Relaxed crystal structures

Li2GeO3 (Cmc21), relaxed in LDA:
{"group": "Cmc2_1", "cell": {"a": 9.447, "b": 5.361, "c": 4.783}, "sites": [["Li", "8b", 0.1753, 0.3403, 0.008], ["Ge", "4a", 0, 0.1813, 0.5007], ["O", "8b", 0.155, 0.3212, 0.4043], ["O", "4a", 0, 0.1386, 0.8763]]}

Li4GeO4 (P-43m), relaxed in r2SCAN:
{"group": "P-43m", "cell": {"a": 4.332}, "sites": [["Ge", "1a", 0, 0, 0], ["Li", "3c", 0, 0.5, 0.5], ["Li", "1b", 0.5, 0.5, 0.5], ["O", "4e", 0.2388, 0.2388, 0.2388]]}

Li2GeO3 (Imm2), relaxed in r2SCAN:
{"group": "Imm2", "cell": {"a": 9.45, "b": 3.01, "c": 4.399}, "sites": [["Li", "4c", 0.3246, 0, 0.036], ["Ge", "2a", 0, 0, 0.0049], ["O", "2b", 0, 0.5, 0.246], ["O", "4c", 0.1545, 0, 0.7991]]}

Li2GeO3 (Aem2), relaxed in r2SCAN:
{"group": "Aem2", "cell": {"a": 5.52, "b": 9.857, "c": 4.847}, "sites": [["Li", "8d", 0.3359, 0.4162, 0.005], ["Ge", "4c", 0.1785, 0.25, 0.4971], ["O", "8d", 0.3206, 0.397, 0.402], ["O", "4c", 0.1315, 0.25, 0.8681]]}

Li2GeO3 (C2/c), relaxed in LDA:
{"group": "C2/c", "cell": {"a": 4.889, "b": 8.478, "c": 9.513, "beta": 100.02}, "sites": [["Li", "8f", 0.2393, 0.0793, -0.0004], ["Li", "4d", 0.25, 0.25, 0.5], ["Li", "4e", 0, 0.0849, 0.25], ["Ge", "4e", 0, 0.4179, 0.25], ["Ge", "4e", 0, 0.7505, 0.25], ["O", "8f", 0.142, 0.2643, 0.1379], ["O", "8f", 0.1033, 0.584, 0.1375], ["O", "8f", 0.1402, 0.9049, 0.1359]]}
